Relaxed point defects in BeZn3O4 (Pmn21)

Each is one defect in a periodic cell, named by the atoms that it adds and removes. Nearby atoms may have rearranged, and its site needn't be the most stable one. Unless it was free, the lattice is the bulk crystal's, which may come from another functional.

One interstitial O atom (Be8O33Zn24, charge -2), loosely relaxed in r2SCAN+rVV10:
65
Lattice="6.1433 5.3349 -5 6.1433 -5.3349 -5 -6.1433 5.3349 -5" pbc="T T T"
O 6.172 4.241 -13.23
Zn 4.538 3.562 -12.456
Be 3.111 6.271 -12.51
Zn 7.802 3.568 -12.443
O 3.146 6.34 -10.893
O 3.052 1.008 -10.839
O 9.286 1.008 -10.834
O 6.169 0.74 -10.501
O 4.818 3.669 -10.498
O 7.522 3.67 -10.489
O 1.421 8.903 -10.446
O 1.534 3.874 -10.31
Zn 1.402 1.858 -10.137
Zn 4.6 1.788 -9.971
Zn 7.738 1.787 -9.963
Be 6.169 4.456 -9.994
Be 0.029 4.497 -9.921
Zn 3.219 4.641 -9.914
Zn 1.602 7.028 -9.943
Be 0.026 9.628 -9.862
O 6.171 -0.828 -8.409
O 0.021 4.438 -8.281
O 6.169 4.448 -8.329
O -1.667 1.687 -8.088
O 1.719 1.687 -8.091
O 3.147 -0.637 -8.017
O 9.194 -0.637 -8.018
O 4.463 1.744 -8.014
O 7.877 1.744 -8.009
O -1.641 7.01 -7.985
O 1.696 7.015 -7.981
O 3.135 4.699 -7.937
Zn 0.026 0.772 -7.621
Zn 1.589 3.567 -7.564
Zn 6.17 0.848 -7.485
Be 3.086 0.936 -7.512
Zn -1.539 3.561 -7.549
Be -3.033 6.274 -7.488
Be 3.086 6.275 -7.483
Zn 4.71 -1.782 -7.399
Zn 7.638 -1.785 -7.407
Zn 4.65 3.604 -7.407
Zn 7.683 3.603 -7.402
Zn 0.027 6.176 -7.441
O 6.178 -2.849 -6.609
O 3.053 1 -5.896
O 0.026 0.664 -5.595
O -1.335 3.731 -5.574
O 1.391 3.73 -5.584
O 6.169 0.709 -5.521
O 4.777 3.57 -5.45
O 6.168 -4.916 -5.327
O 4.664 -1.462 -5.314
Zn 4.793 -3.477 -5.132
Zn 1.51 1.849 -5.06
Zn -1.454 1.85 -5.048
Be 0.03 4.503 -5.003
Zn -3.052 4.565 -4.991
Zn 3.106 4.564 -4.993
Zn 2.98 -0.693 -4.905
Zn 4.593 1.696 -4.947
O -1.86 1.713 -3.187
O 1.915 1.709 -3.198
O 3.059 -0.64 -2.932
Zn 0.03 0.857 -2.506

One interstitial O atom (Be8O33Zn24, charge -1, atomic moments summing to 0.9 μB), loosely relaxed in r2SCAN+rVV10:
65
Lattice="6.1433 5.3349 -5 6.1433 -5.3349 -5 -6.1433 5.3349 -5" pbc="T T T"
O 6.174 4.302 -13.271
Zn 4.582 3.567 -12.455
Zn 7.779 3.585 -12.451
Be 3.111 6.273 -12.489
O 3.128 6.322 -10.859
O 3.053 1.004 -10.84
O 9.276 0.993 -10.83
O 6.17 0.723 -10.528
O 4.803 3.664 -10.494
O 7.507 3.663 -10.497
O 1.411 8.932 -10.467
O 1.464 3.805 -10.378
Zn 1.434 1.807 -10.071
Zn 4.613 1.776 -9.974
Zn 7.721 1.783 -9.966
Be 6.159 4.446 -9.978
Zn 1.571 7.058 -9.956
Be -0.021 4.495 -9.918
Zn 3.18 4.602 -9.938
Be 0.019 9.662 -9.903
O 6.176 -0.822 -8.406
O 0.033 4.435 -8.292
O 6.172 4.439 -8.323
O -1.663 1.687 -8.057
O 1.711 1.693 -8.075
O 3.135 -0.632 -8.027
O 9.22 -0.639 -8.012
O 4.458 1.742 -8.017
O 7.885 1.731 -8.008
O 3.123 4.707 -7.977
O -1.641 7.019 -7.994
O 1.743 7.035 -7.997
Zn 7.686 -1.758 -7.486
Zn 0.024 0.788 -7.549
Be 3.09 0.938 -7.508
Zn 6.169 0.863 -7.487
Zn -1.528 3.57 -7.532
Zn 1.591 3.571 -7.53
Zn 0.052 6.192 -7.47
Be -3.026 6.268 -7.486
Be 3.108 6.275 -7.468
Zn 4.687 -1.714 -7.4
Zn 4.642 3.605 -7.427
Zn 7.699 3.594 -7.425
O 6.224 -2.781 -6.627
O 3.057 0.991 -5.89
O 0.014 0.661 -5.557
O -1.336 3.703 -5.556
O 1.394 3.716 -5.565
O 6.158 0.69 -5.521
O 4.779 3.589 -5.469
O 6.147 -4.867 -5.423
O 4.647 -1.508 -5.326
Zn 4.735 -3.491 -5.068
Zn 1.515 1.831 -5.056
Zn 4.593 1.715 -4.959
Zn -1.472 1.831 -5.012
Be 0.027 4.497 -5.004
Zn -3.046 4.558 -4.999
Zn 3.11 4.556 -4.989
Zn 2.967 -0.705 -4.91
O 1.88 1.686 -3.175
O -1.746 1.705 -3.091
O 3.075 -0.64 -2.942
Zn 0.065 0.846 -2.489

One interstitial Zn atom (Be8O32Zn25, charge +2), loosely relaxed in r2SCAN+rVV10:
65
Lattice="6.1433 5.3349 -5 6.1433 -5.3349 -5 -6.1433 5.3349 -5" pbc="T T T"
O 6.223 4.381 -13.366
Zn 4.613 3.594 -12.472
Zn 7.704 3.441 -12.306
O 9.219 0.959 -10.887
O 3.113 6.361 -10.884
O 3 0.951 -10.782
O 1.403 3.854 -10.66
O 6.116 0.634 -10.574
O 1.403 9.028 -10.566
O 4.797 3.627 -10.521
O 7.54 3.619 -10.402
Zn 1.468 2.078 -10.163
Zn 4.62 1.745 -9.964
Zn 7.658 1.685 -9.99
Be 6.148 4.408 -9.955
Zn 3.139 4.601 -10.035
Zn 1.543 7.1 -10.011
Zn 1.758 -0.078 -9.183
O 6.122 -0.923 -8.42
O 0.091 4.434 -8.431
O 6.117 4.418 -8.329
O 9.278 -0.617 -8.06
O -1.707 1.673 -8.117
O 1.67 1.667 -8.093
O 3.084 4.708 -8.076
O 1.713 7.022 -8.058
O 4.422 1.697 -8.007
O 7.842 1.666 -8.037
O -1.713 7.048 -7.987
O 3.038 -0.641 -7.89
Zn -1.4 3.517 -7.716
Zn 7.711 -1.675 -7.623
Zn 7.65 3.534 -7.622
Zn 4.61 -1.739 -7.532
Zn 6.128 0.819 -7.514
Be 9.225 0.934 -7.513
Zn 1.584 3.599 -7.505
Zn 4.568 3.582 -7.515
Zn 0.004 6.161 -7.526
Be -3.083 6.311 -7.484
Be 3.082 6.251 -7.514
Zn -0.103 0.837 -7.423
Be 3.128 0.949 -7.38
O 3.063 0.979 -5.787
O -1.189 3.534 -5.688
Zn -2.851 4.343 -5.739
O 6.126 0.732 -5.556
O 4.753 3.638 -5.552
O 1.426 3.651 -5.553
O 6.215 -4.682 -5.5
O 4.808 -1.658 -5.542
O 0.029 0.615 -5.516
Zn 4.621 -3.564 -5.075
Be 6.165 -0.81 -5.053
Be 6.029 4.369 -5.061
Zn 3.104 -0.801 -4.985
Zn -1.484 1.735 -4.955
Zn 1.507 1.784 -4.97
Be 0.049 4.416 -5.047
Zn 3.086 4.55 -5.019
Zn 4.612 1.777 -4.95
O -1.685 1.708 -3.017
O 1.704 1.725 -2.998
O 3.111 -0.65 -2.938
Zn 0.01 0.836 -2.506

One interstitial Be atom (Be9O32Zn24, charge +2), loosely relaxed in r2SCAN+rVV10:
65
Lattice="6.1433 5.3349 -5 6.1433 -5.3349 -5 -6.1433 5.3349 -5" pbc="T T T"
O 6.354 4.528 -13.313
Zn 4.613 3.6 -12.512
Zn 7.677 3.271 -12.312
O 9.189 0.936 -10.874
O 3.106 6.285 -10.877
O 3.086 0.962 -10.838
O 6.14 0.623 -10.56
O 1.385 3.71 -10.579
O 4.816 3.655 -10.562
O 7.537 3.62 -10.453
O 1.395 8.995 -10.524
Zn 1.512 1.862 -10.173
Zn 1.526 7.078 -10.057
Zn 4.651 1.774 -10.009
Be 6.153 4.408 -9.951
Zn 3.107 4.527 -10.012
Zn 7.66 1.688 -9.937
O 6.101 -0.945 -8.387
Be 1.535 0.018 -8.39
O 0.006 4.335 -8.398
O 6.144 4.396 -8.33
O 2.92 -0.621 -8.093
O 9.259 -0.622 -8.065
O 1.633 1.54 -8.091
O -1.803 1.748 -8.113
O 1.695 6.92 -8.095
O 4.437 1.714 -8.038
O 7.805 1.689 -7.996
O 3.08 4.631 -8.043
O -1.672 7.063 -8.017
Zn 4.573 -1.752 -7.519
Zn 7.694 -1.694 -7.549
Zn 6.12 0.804 -7.5
Be 9.171 0.933 -7.507
Zn -1.563 3.606 -7.544
Zn 1.538 3.554 -7.528
Zn 4.622 3.591 -7.456
Zn 7.701 3.587 -7.513
Zn -0.018 6.08 -7.522
Be 3.065 6.189 -7.498
Be -3.06 6.296 -7.484
Be 3.178 0.992 -7.423
Zn -0.322 0.925 -7.305
O 3.085 0.966 -5.851
O 4.762 -1.676 -5.579
O -1.326 3.593 -5.577
O 1.382 3.62 -5.571
O 6.167 -4.685 -5.54
O 0.015 0.646 -5.465
O 6.13 0.648 -5.546
O 4.808 3.651 -5.479
Zn -2.984 4.472 -5.179
Zn 4.609 -3.572 -5.071
Be 6.157 4.425 -5.065
Be 6.141 -0.904 -5.028
Zn 3.094 -0.801 -4.977
Zn 1.543 1.769 -4.959
Zn 4.642 1.76 -4.972
Be 0.012 4.403 -5.024
Zn 3.071 4.511 -5.031
Zn -1.548 1.753 -4.929
O 3.07 -0.596 -3.023
O -1.729 1.693 -3
O 1.712 1.733 -3.003
Zn 0.006 0.836 -2.528

O in place of one Zn atom (Be8O33Zn23, charge +2), loosely relaxed in r2SCAN+rVV10:
64
Lattice="6.1433 5.3349 -5 6.1433 -5.3349 -5 -6.1433 5.3349 -5" pbc="T T T"
O 6.141 4.743 -12.796
Zn 4.475 3.585 -12.427
Zn 7.807 3.584 -12.428
O 3.052 6.25 -10.885
O 1.357 3.612 -10.568
O 4.753 3.593 -10.493
O 7.532 3.592 -10.494
O 1.344 9.002 -10.535
Zn 1.514 1.731 -9.985
Zn 4.621 1.686 -10.006
Zn 7.663 1.685 -10.004
Be 6.143 4.25 -9.985
Zn 3.026 4.495 -10.005
Zn 1.507 7.088 -10.017
O 6.141 -0.97 -8.4
O -0.002 4.391 -8.384
O 6.142 4.439 -8.389
O 3.085 -0.635 -8.084
O 9.198 -0.635 -8.084
O -1.939 1.794 -8.124
O 1.935 1.794 -8.126
O 3.054 4.713 -8.052
O -1.684 7.09 -8.052
O 1.681 7.09 -8.053
O 4.503 1.705 -8.045
O 7.779 1.707 -8.043
Zn 4.573 3.589 -7.563
Zn 7.713 3.59 -7.564
Zn 4.606 -1.768 -7.522
Zn 7.677 -1.766 -7.522
Zn 6.14 0.761 -7.499
Be 3.131 0.918 -7.519
Be 9.152 0.918 -7.518
Zn -1.535 3.568 -7.538
Zn 1.532 3.567 -7.538
Zn -0.002 6.152 -7.539
Be 3.06 6.27 -7.529
O -0.003 0.628 -7.215
O 3.09 0.916 -5.885
O -3.085 6.293 -5.897
O 3.083 6.294 -5.898
O -0.002 0.545 -5.702
O 6.141 -4.668 -5.605
O 4.784 -1.724 -5.568
O -1.372 3.628 -5.575
O 1.369 3.628 -5.576
O -0.001 5.947 -5.582
O 6.143 0.63 -5.544
O 4.797 3.666 -5.535
Be 6.142 4.452 -5.374
Zn -1.591 1.779 -5.066
Zn 1.589 1.78 -5.067
Zn 4.625 -3.605 -4.983
Be 6.142 -0.935 -5.018
Zn 3.114 -0.839 -5.006
Zn 4.636 1.752 -5.016
Be -0.001 4.393 -5.027
Zn -3.062 4.527 -5.05
Zn 3.06 4.527 -5.05
O 3.087 -0.62 -3.053
O -1.712 1.693 -3.117
O 1.709 1.694 -3.117
Zn -0.001 0.896 -2.587
Be 3.08 0.935 -2.529

O in place of one Zn atom (Be8O33Zn23, charge -2), relaxed in r2SCAN+rVV10:
64
Lattice="6.1433 5.3349 -5 6.1433 -5.3349 -5 -6.1433 5.3349 -5" pbc="T T T"
O 6.17 4.22 -13.492
Zn 4.671 3.735 -12.492
Zn 7.66 3.725 -12.475
O 3.058 0.936 -10.859
O 9.267 0.932 -10.871
O 3.04 6.236 -10.881
O 1.423 8.929 -10.595
O 6.158 0.618 -10.542
O 1.37 3.593 -10.535
O 4.785 3.624 -10.527
O 7.555 3.606 -10.511
Zn 4.615 1.735 -10.023
Zn 7.711 1.717 -10.005
Be 0.037 4.421 -9.993
Zn 3.065 4.475 -10.002
Zn 1.459 1.655 -9.895
Be 6.172 4.38 -9.941
Zn 1.544 7.093 -9.949
O 6.156 -1.011 -8.357
O 0.07 4.522 -8.375
O 6.167 4.236 -8.314
O 9.989 1.923 -8.223
O 9.182 -0.658 -8.052
O 4.499 1.656 -8.065
O 1.917 1.765 -8.062
O 3.073 4.705 -8.052
O 3.125 -0.649 -8.045
O 7.688 1.611 -8.036
O -1.692 7.082 -7.983
O 1.757 7.089 -8.002
O -0.774 1.778 -7.939
Zn 4.592 -1.828 -7.513
Zn 7.703 -1.833 -7.495
Zn 6.073 0.727 -7.469
Be 3.122 0.927 -7.513
Be 9.034 0.862 -7.492
Zn 1.52 3.533 -7.532
Zn 4.555 3.534 -7.526
Zn 7.779 3.515 -7.535
Zn -1.43 3.683 -7.48
Be -3.06 6.272 -7.493
Zn 0.043 6.263 -7.498
Be 3.107 6.259 -7.512
O 3.153 0.913 -5.859
O 4.754 3.604 -5.584
O 4.823 -1.713 -5.54
O 6.164 0.643 -5.521
O -1.368 3.638 -5.524
O 1.379 3.635 -5.549
O 0.043 0.574 -5.277
Zn -1.462 1.701 -5.18
Zn 1.536 1.714 -5.132
Zn 4.755 -3.632 -5.03
Zn 3.119 -0.847 -5.002
Be 0.015 4.39 -4.988
Be 6.164 4.36 -5.047
Zn -3.076 4.508 -5.008
Zn 3.085 4.504 -5.026
Zn 4.641 1.761 -4.935
O -1.693 1.669 -3.101
O 1.747 1.675 -3.092
O 3.116 -0.619 -3.043
Zn 0.027 0.76 -2.687
O 0.041 0.562 -0.682

O in place of one Zn atom (Be8O33Zn23, charge +1, atomic moments summing to 0.9 μB), loosely relaxed in r2SCAN+rVV10:
64
Lattice="6.1433 5.3349 -5 6.1433 -5.3349 -5 -6.1433 5.3349 -5" pbc="T T T"
O 6.141 4.668 -12.832
Zn 4.473 3.589 -12.428
Zn 7.809 3.588 -12.428
O 3.05 6.249 -10.884
O 1.355 3.624 -10.576
O 4.75 3.591 -10.49
O 7.535 3.591 -10.49
O 1.347 8.999 -10.539
Zn 1.51 1.739 -9.986
Zn 4.616 1.688 -9.993
Zn 7.668 1.687 -9.993
Be 6.142 4.258 -9.985
Zn 3.028 4.495 -10.003
Zn 1.514 7.088 -10.022
O 6.142 -0.967 -8.399
O -0.001 4.406 -8.387
O 6.142 4.434 -8.382
O 3.091 -0.629 -8.086
O 9.192 -0.629 -8.088
O -1.943 1.81 -8.131
O 1.938 1.809 -8.131
O 3.056 4.722 -8.053
O -1.69 7.089 -8.057
O 1.687 7.089 -8.057
O 4.51 1.698 -8.029
O 7.771 1.697 -8.029
Zn 4.565 3.587 -7.567
Zn 7.719 3.587 -7.567
Zn 4.606 -1.763 -7.529
Zn 7.678 -1.763 -7.529
Zn 6.14 0.763 -7.499
Be 3.125 0.931 -7.523
Be 9.158 0.932 -7.524
Zn -1.527 3.575 -7.532
Zn 1.525 3.575 -7.532
Zn -0.001 6.161 -7.531
Be 3.066 6.27 -7.528
O -0.001 0.588 -7.222
O 3.091 0.914 -5.884
O -3.085 6.292 -5.901
O 3.083 6.293 -5.902
O -0.002 0.532 -5.663
O 6.142 -4.678 -5.607
O 4.787 -1.711 -5.577
O -1.369 3.622 -5.569
O 1.366 3.622 -5.569
O -0.001 5.947 -5.577
O 6.142 0.635 -5.54
O 4.794 3.664 -5.54
Be 6.142 4.453 -5.351
Zn -1.576 1.759 -5.079
Zn 1.573 1.759 -5.079
Zn 3.054 4.532 -5.05
Zn 4.63 -3.595 -4.986
Be 6.142 -0.929 -5.02
Zn 3.113 -0.84 -5.003
Zn 4.627 1.753 -5.021
Be -0.001 4.396 -5.027
Zn -3.057 4.532 -5.048
O 3.084 -0.613 -3.053
O -1.71 1.7 -3.121
O 1.706 1.7 -3.121
Zn -0.003 0.892 -2.581
Be 3.073 0.935 -2.528

O in place of one Zn atom (Be8O33Zn23, charge -1, atomic moments summing to 0.9 μB), loosely relaxed in r2SCAN+rVV10:
64
Lattice="6.1433 5.3349 -5 6.1433 -5.3349 -5 -6.1433 5.3349 -5" pbc="T T T"
O 6.124 4.397 -13.458
Zn 4.654 3.673 -12.496
Zn 7.628 3.745 -12.502
O 9.196 0.933 -10.861
O 3.056 6.262 -10.88
O 6.139 0.62 -10.547
O 1.354 3.602 -10.544
O 4.77 3.638 -10.532
O 7.513 3.636 -10.536
O 1.391 8.955 -10.537
Zn 4.603 1.748 -9.998
Zn 7.649 1.756 -10.017
Be 0.019 4.407 -10.005
Zn 3.049 4.478 -10.01
Zn 1.543 7.095 -9.954
Zn 1.474 1.666 -9.934
Be 6.144 4.384 -9.922
O 6.168 -0.984 -8.373
O 0.01 4.413 -8.368
O 6.132 4.199 -8.295
O -1.92 1.754 -8.185
O 3.105 -0.638 -8.054
O 7.846 1.671 -8.055
O 1.99 1.801 -8.118
O 3.051 4.736 -8.06
O 9.193 -0.659 -8.047
O 4.563 1.646 -8.039
O -1.671 7.058 -8.017
O 1.7 7.109 -8.002
O -0.638 1.254 -7.755
Zn 4.6 -1.766 -7.53
Zn 7.7 -1.827 -7.497
Zn 6.188 0.769 -7.495
Be 9.104 0.847 -7.483
Be 3.154 0.937 -7.528
Zn 1.535 3.531 -7.532
Zn 4.508 3.532 -7.51
Zn 7.726 3.55 -7.477
Zn -1.52 3.67 -7.498
Zn 0.029 6.189 -7.505
Be -3.055 6.276 -7.503
Be 3.062 6.28 -7.506
O 3.145 0.934 -5.877
O -3.066 6.261 -5.876
O -1.367 3.615 -5.562
O 1.371 3.642 -5.563
O 4.75 3.628 -5.56
O 4.783 -1.69 -5.544
O 6.181 0.633 -5.528
Zn 4.689 -3.604 -5.217
O 0.035 0.615 -5.123
Zn -1.496 1.709 -5.076
Zn 1.553 1.739 -5.12
Be 6.134 4.426 -5.056
Zn 3.067 -0.817 -5.033
Zn 4.657 1.759 -4.976
Be 0.015 4.397 -5.005
Zn -3.066 4.516 -5.009
Zn 3.065 4.502 -5.016
O 3.079 -0.644 -3.064
O 1.768 1.687 -3.088
O -1.727 1.706 -3.04
Zn 0.029 0.761 -2.753
O 0.023 0.607 -0.704

O in place of one Zn atom (Be8O33Zn23, charge -3, atomic moments summing to 0.9 μB), relaxed in r2SCAN+rVV10:
64
Lattice="6.1433 5.3349 -5 6.1433 -5.3349 -5 -6.1433 5.3349 -5" pbc="T T T"
O 6.14 4.325 -13.492
Zn 4.668 3.691 -12.504
Zn 7.614 3.695 -12.504
O 3.068 6.27 -10.913
O 6.141 0.671 -10.556
O 1.345 3.652 -10.607
O 1.394 8.949 -10.589
O 4.763 3.613 -10.529
O 7.519 3.614 -10.529
Zn 1.442 1.715 -10.062
Zn 4.575 1.723 -9.99
Zn 7.708 1.723 -9.991
Zn 3.038 4.502 -10.004
Zn 1.559 7.099 -9.98
Be 6.141 4.268 -9.871
O 6.141 -0.995 -8.363
O -0.001 4.4 -8.386
O 2.146 1.879 -8.329
O 6.14 4.078 -8.253
O 3.071 -0.651 -8.052
O 9.212 -0.654 -8.05
O 3.011 4.694 -8.058
O 4.57 1.597 -8.031
O 7.714 1.596 -8.032
O -1.689 7.069 -8.033
O 1.683 7.072 -8.03
Zn 4.568 -1.825 -7.573
Zn 7.714 -1.824 -7.572
Be 3.141 0.922 -7.578
Be 9.143 0.921 -7.578
Zn -1.428 3.406 -7.471
Zn 1.422 3.403 -7.465
Zn 4.458 3.491 -7.534
Zn 7.822 3.491 -7.533
Zn -0.002 6.155 -7.526
Be 3.057 6.26 -7.546
Zn 6.142 0.706 -7.426
O 0.013 1.884 -6.766
O 3.073 0.935 -5.915
O -3.087 6.292 -5.923
O 3.085 6.295 -5.922
O 4.795 -1.683 -5.607
O 4.747 3.614 -5.59
O 6.143 0.656 -5.474
O -1.422 3.75 -5.492
O 1.422 3.756 -5.486
Zn -1.422 1.751 -5.266
Zn 1.425 1.753 -5.254
Zn 4.698 -3.619 -5.058
Be 6.142 4.384 -5.061
Be 6.142 -0.924 -5.012
Zn 3.101 -0.833 -5.007
Zn 4.583 1.763 -4.983
Be -0.001 4.449 -4.993
Zn -3.122 4.561 -5.018
Zn 3.122 4.565 -5.016
O -0.003 0.508 -4.868
O 4.001 -3.464 -3.322
O 3.126 -0.641 -3.06
O -1.758 1.683 -3.137
O 1.749 1.681 -3.134
Zn -0.007 0.717 -2.771
Be 3.082 0.924 -2.546
O -0.002 0.598 -0.732

O in place of one Be atom (Be7O33Zn24, charge +2), loosely relaxed in r2SCAN+rVV10:
64
Lattice="6.1433 5.3349 -5 6.1433 -5.3349 -5 -6.1433 5.3349 -5" pbc="T T T"
O 6.143 4.378 -13.38
Zn 4.581 3.638 -12.493
Zn 7.704 3.638 -12.493
O 3.087 6.275 -10.878
O 1.727 3.449 -10.645
O 4.821 3.606 -10.552
O 7.468 3.606 -10.551
O 1.367 8.955 -10.554
O 6.144 0.644 -10.516
Zn 1.528 1.668 -10.023
Zn 4.591 1.753 -9.991
Zn 7.697 1.752 -9.99
Be 6.144 4.403 -10.008
Zn 3.173 4.523 -10.024
O -0.006 4.656 -9.86
Zn 1.672 7.154 -9.944
O 6.145 -0.992 -8.361
O 6.143 4.392 -8.376
O -0.003 4.599 -8.435
O 3.076 -0.621 -8.089
O 9.211 -0.62 -8.09
O -1.692 1.704 -8.056
O 1.69 1.704 -8.058
O 3.069 4.706 -8.067
O 4.459 1.687 -8.011
O 7.827 1.688 -8.01
O -1.717 7.063 -8.015
O 1.716 7.062 -8.014
Zn 6.143 0.805 -7.619
Zn 4.569 -1.777 -7.544
Zn 7.72 -1.777 -7.542
Zn 0 0.809 -7.531
Be 3.071 0.92 -7.514
Be 9.215 0.92 -7.513
Zn -1.62 3.558 -7.533
Zn 1.62 3.558 -7.536
Zn 4.606 3.59 -7.519
Zn 7.68 3.59 -7.518
Be 3.078 6.257 -7.504
Zn -0.001 6.385 -7.406
O 3.056 0.941 -5.879
O -3.056 6.233 -5.876
O 3.059 6.235 -5.876
O 4.423 -1.882 -5.642
O 0 0.615 -5.578
O -1.349 3.634 -5.598
O 1.352 3.634 -5.599
O 4.778 3.62 -5.555
O 6.141 0.665 -5.343
Zn 4.618 -3.667 -5.02
Zn 2.971 -0.81 -5.022
Zn -1.484 1.747 -5.029
Zn 1.485 1.747 -5.028
Be 0.002 4.405 -5.032
Be 6.144 4.394 -5.006
Zn -3.059 4.485 -5.037
Zn 3.061 4.486 -5.037
Zn 4.47 1.821 -4.944
O 3.074 -0.629 -3.066
O -1.704 1.68 -3.077
O 1.704 1.68 -3.077
Zn 0.001 0.823 -2.54
Be 3.065 0.922 -2.504
O 0.001 0.603 -0.571

O in place of one Be atom (Be7O33Zn24, charge -2), loosely relaxed in r2SCAN+rVV10:
64
Lattice="6.1433 5.3349 -5 6.1433 -5.3349 -5 -6.1433 5.3349 -5" pbc="T T T"
O 6.139 4.378 -13.334
Zn 4.541 3.615 -12.534
Zn 7.735 3.612 -12.531
O 3.06 6.284 -10.879
O 1.67 3.451 -10.574
O 4.813 3.658 -10.583
O 7.467 3.661 -10.581
O 6.135 0.654 -10.506
O 1.413 9.008 -10.452
Zn 4.546 1.794 -10.105
Zn 7.718 1.796 -10.101
Zn 1.509 1.674 -9.998
Be 6.139 4.391 -9.989
Zn 3.11 4.521 -10.001
Zn 1.457 6.957 -9.965
Be -0.007 9.713 -9.973
O -0.001 5.346 -9.343
O 6.138 -1.023 -8.428
O 6.137 4.317 -8.346
O 4.324 1.714 -8.182
O 7.946 1.713 -8.178
O 3.111 -0.635 -8.054
O 9.162 -0.634 -8.056
O -0.004 4.375 -8.106
O -1.678 1.647 -8.018
O 1.663 1.644 -8.021
O 3.144 4.677 -8.042
O -1.779 7.06 -7.997
O 1.765 7.056 -8
Zn 6.135 0.803 -7.821
Zn -1.659 3.546 -7.581
Zn 1.65 3.542 -7.582
Zn -0.007 0.792 -7.464
Be 3.071 0.911 -7.522
Be 9.202 0.91 -7.523
Be 3.109 6.232 -7.494
Zn -0.006 6.29 -7.466
Zn 4.621 -1.767 -7.44
Zn 7.652 -1.767 -7.438
Zn 4.642 3.469 -7.39
Zn 7.635 3.474 -7.393
O 6.14 1.531 -6.14
O 3.069 0.951 -5.878
O -3.081 6.193 -5.888
O 3.064 6.199 -5.885
O 4.475 -1.884 -5.573
O -1.363 3.607 -5.602
O 1.351 3.609 -5.602
O -0.009 0.631 -5.502
O 4.716 3.674 -5.45
Be -0.007 4.374 -5.071
Zn 4.622 -3.664 -4.995
Zn 3.03 -0.814 -5.003
Zn 4.678 1.62 -4.962
Zn -1.545 1.751 -5.008
Zn 1.527 1.75 -5.009
Zn -3.03 4.476 -5.001
Zn 3.018 4.479 -5.002
O -1.68 1.671 -3.058
O 1.664 1.671 -3.059
O 2.989 -0.657 -3.044
Zn -0.008 0.76 -2.525
Be 3.02 0.898 -2.497
O -0.005 0.588 -0.558

O in place of one Be atom (Be7O33Zn24, charge -4), loosely relaxed in r2SCAN+rVV10:
64
Lattice="6.1433 5.3349 -5 6.1433 -5.3349 -5 -6.1433 5.3349 -5" pbc="T T T"
O 6.135 4.367 -13.285
Zn 4.563 3.511 -12.531
Zn 7.704 3.51 -12.531
O 3.025 6.305 -10.875
O 1.653 3.456 -10.552
O 4.801 3.682 -10.568
O 7.476 3.684 -10.568
O 6.137 0.607 -10.546
O 1.436 9.084 -10.372
Zn 4.599 1.772 -10.198
Zn 7.673 1.773 -10.195
Zn 1.365 7.086 -10.126
Be 6.137 4.424 -9.993
Zn 3.07 4.542 -9.968
Zn 1.532 1.701 -9.93
Be -0.007 9.753 -9.92
O -0.007 5.841 -9.803
O 6.138 -0.999 -8.364
O 6.137 4.417 -8.389
O 4.207 1.654 -8.301
O 8.065 1.658 -8.297
O 3.088 -0.696 -7.974
O 9.184 -0.692 -7.975
O -1.678 1.581 -7.979
O 1.664 1.579 -7.98
O 3.171 4.633 -8.004
O -1.799 6.997 -7.985
O 1.786 6.998 -7.985
Zn 6.134 0.815 -7.859
Zn -0.006 5.94 -7.852
O -0.003 4.044 -7.823
Be 3.053 0.866 -7.529
Be 9.22 0.869 -7.528
Zn -1.705 3.484 -7.463
Zn 1.698 3.482 -7.463
Be 3.107 6.204 -7.48
Zn 4.625 -1.79 -7.412
Zn 7.65 -1.793 -7.415
Zn -0.008 0.789 -7.449
Zn 4.689 3.42 -7.43
Zn 7.583 3.421 -7.428
O 6.136 2.227 -6.702
O 3.106 0.968 -5.876
O -3.109 6.193 -5.875
O 3.096 6.198 -5.875
O 6.135 -4.706 -5.491
O 4.487 -1.873 -5.549
O -0.006 0.66 -5.502
O -1.401 3.58 -5.447
O 1.395 3.582 -5.446
O 4.694 3.75 -5.371
Zn 4.764 1.752 -5.127
Be -0.004 4.364 -5.065
Zn 3.063 -0.795 -4.969
Zn -1.57 1.71 -4.965
Zn 1.558 1.71 -4.967
Zn 4.596 -3.63 -4.928
Zn -3.019 4.523 -4.925
Zn 3.01 4.529 -4.924
O 2.962 -0.703 -3.004
O 1.656 1.65 -3.022
O -1.668 1.652 -3.02
Zn -0.005 0.757 -2.451
Be 3.024 0.867 -2.48

O in place of one Be atom (Be7O33Zn24, charge +1, atomic moments summing to 0.9 μB), loosely relaxed in r2SCAN+rVV10:
64
Lattice="6.1433 5.3349 -5 6.1433 -5.3349 -5 -6.1433 5.3349 -5" pbc="T T T"
O 6.143 4.374 -13.381
Zn 4.576 3.636 -12.491
Zn 7.71 3.636 -12.491
O 3.086 6.275 -10.88
O 1.731 3.432 -10.659
O 1.37 8.958 -10.559
O 6.144 0.644 -10.513
O 4.816 3.611 -10.548
O 7.472 3.611 -10.548
Zn 1.529 1.658 -10.018
Zn 4.588 1.753 -9.993
Zn 7.7 1.754 -9.993
Be 6.144 4.395 -10.01
Zn 3.155 4.523 -10.021
Zn 1.665 7.154 -9.946
O 0.003 4.685 -9.846
O 6.143 -0.971 -8.369
O 6.143 4.394 -8.376
O 0 4.598 -8.366
O 3.074 -0.616 -8.093
O 9.212 -0.615 -8.094
O -1.693 1.704 -8.051
O 1.693 1.704 -8.051
O 3.07 4.703 -8.068
O 4.457 1.693 -8.013
O 7.829 1.693 -8.013
O -1.723 7.065 -8.014
O 1.723 7.065 -8.014
Zn 6.143 0.804 -7.59
Zn 4.576 -1.776 -7.548
Zn 7.711 -1.776 -7.549
Zn 0 0.804 -7.537
Be 3.073 0.918 -7.512
Be 9.214 0.919 -7.512
Zn -1.608 3.566 -7.541
Zn 1.608 3.567 -7.541
Zn 4.605 3.596 -7.52
Zn 7.681 3.596 -7.52
Be 3.081 6.252 -7.5
Zn 0 6.385 -7.407
O 3.058 0.94 -5.88
O -3.046 6.222 -5.878
O 3.048 6.222 -5.878
O 4.414 -1.902 -5.658
O 0 0.609 -5.582
O -1.346 3.626 -5.598
O 1.347 3.627 -5.597
O 4.775 3.622 -5.559
O 6.144 0.735 -5.375
Zn 4.616 -3.676 -5.018
Zn 2.989 -0.812 -5.021
Zn -1.486 1.741 -5.032
Zn 1.486 1.741 -5.032
Be 0.001 4.408 -5.028
Be 6.144 4.389 -5.009
Zn -3.053 4.481 -5.038
Zn 3.055 4.481 -5.038
Zn 4.479 1.818 -4.947
O 3.073 -0.632 -3.068
O -1.704 1.672 -3.083
O 1.704 1.671 -3.083
Zn 0 0.825 -2.533
Be 3.063 0.917 -2.5
O 0 0.595 -0.57
